Relaxed structures: YZrB4

One point defect at a time was put into YZrB4: B vacancy; Zr-on-Y antisite. The perfect cell has 24 atoms. Its lattice was held, and the atoms relaxed.

YZrB4 (P6/mmm), relaxed in r2SCAN+SOC:
{"group": "P6/mmm", "cell": {"a": 3.219, "c": 7.449}, "sites": [["B", "4h", "1/3", "2/3", 0.2649], ["Y", "1a", 0, 0, 0], ["Zr", "1b", 0, 0, 0.5]]}

A neutral B vacancy in YZrB4 (P6/mmm), 24-atom cell, relaxed in r2SCAN:
{"group": "P3m1", "cell": {"a": 6.438, "c": 7.45}, "sites": [["B", "1a", 0, 0, 0.733], ["B", "1c", "2/3", "1/3", 0.2609], ["B", "1c", "2/3", "1/3", 0.7364], ["B", "3d", 0.1651, 0.3303, 0.7366], ["B", "3d", 0.1839, 0.3678, 0.264], ["B", "3d", 0.5006, 0.0013, 0.2637], ["B", "3d", 0.5007, 0.0013, 0.7353], ["Y", "1b", "1/3", "2/3", 0.9942], ["Y", "3d", 0.3331, 0.1666, 0.0006], ["Zr", "1b", "1/3", "2/3", 0.5086], ["Zr", "3d", 0.3362, 0.1681, 0.5004]]}

A neutral B vacancy in YZrB4 (P6/mmm), 24-atom cell, relaxed in PBEsol:
{"group": "P3m1", "cell": {"a": 6.403, "c": 7.357}, "sites": [["B", "1a", 0, 0, 0.7331], ["B", "1c", "2/3", "1/3", 0.261], ["B", "1c", "2/3", "1/3", 0.7363], ["B", "3d", 0.1652, 0.3305, 0.7365], ["B", "3d", 0.1832, 0.3665, 0.2642], ["B", "3d", 0.5006, 0.0012, 0.7354], ["B", "3d", 0.501, 0.0021, 0.2636], ["Y", "1b", "1/3", "2/3", 0.9946], ["Y", "3d", 0.3327, 0.1663, 0.0006], ["Zr", "1b", "1/3", "2/3", 0.5085], ["Zr", "3d", 0.3358, 0.1679, 0.5002]]}

A neutral B vacancy in YZrB4 (P6/mmm), 24-atom cell, relaxed in r2SCAN+SOC:
{"group": "P3m1", "cell": {"a": 6.437, "c": 7.449}, "sites": [["B", "1a", 0, 0, 0.7329], ["B", "1c", "2/3", "1/3", 0.261], ["B", "1c", "2/3", "1/3", 0.7364], ["B", "3d", 0.1651, 0.3302, 0.7367], ["B", "3d", 0.184, 0.368, 0.264], ["B", "3d", 0.5006, 0.0013, 0.7353], ["B", "3d", 0.5007, 0.0013, 0.2638], ["Y", "1b", "1/3", "2/3", 0.9942], ["Y", "3d", 0.333, 0.1665, 0.0006], ["Zr", "1b", "1/3", "2/3", 0.5085], ["Zr", "3d", 0.3361, 0.1681, 0.5004]]}

A neutral Zr-on-Y antisite in YZrB4 (P6/mmm), 24-atom cell, relaxed in r2SCAN:
{"group": "P6/mmm", "cell": {"a": 6.438, "c": 7.45}, "sites": [["B", "4h", "1/3", "2/3", 0.2621], ["B", "12o", 0.1653, 0.3306, 0.2612], ["Y", "3f", 0, 0.5, 0], ["Zr", "1a", 0, 0, 0], ["Zr", "1b", 0, 0, 0.5], ["Zr", "3g", 0, 0.5, 0.5]]}

A neutral Zr-on-Y antisite in YZrB4 (P6/mmm), 24-atom cell, relaxed in PBEsol:
{"group": "P6/mmm", "cell": {"a": 6.403, "c": 7.357}, "sites": [["B", "4h", "1/3", "2/3", 0.2623], ["B", "12o", 0.1654, 0.3308, 0.2609], ["Y", "3f", 0, 0.5, 0], ["Zr", "1a", 0, 0, 0], ["Zr", "1b", 0, 0, 0.5], ["Zr", "3g", 0, 0.5, 0.5]]}

A neutral Zr-on-Y antisite in YZrB4 (P6/mmm), 24-atom cell, relaxed in r2SCAN+SOC:
{"group": "P6/mmm", "cell": {"a": 6.437, "c": 7.449}, "sites": [["B", "4h", "1/3", "2/3", 0.2621], ["B", "12o", 0.1653, 0.3306, 0.2611], ["Y", "3f", 0, 0.5, 0], ["Zr", "1a", 0, 0, 0], ["Zr", "1b", 0, 0, 0.5], ["Zr", "3g", 0, 0.5, 0.5]]}
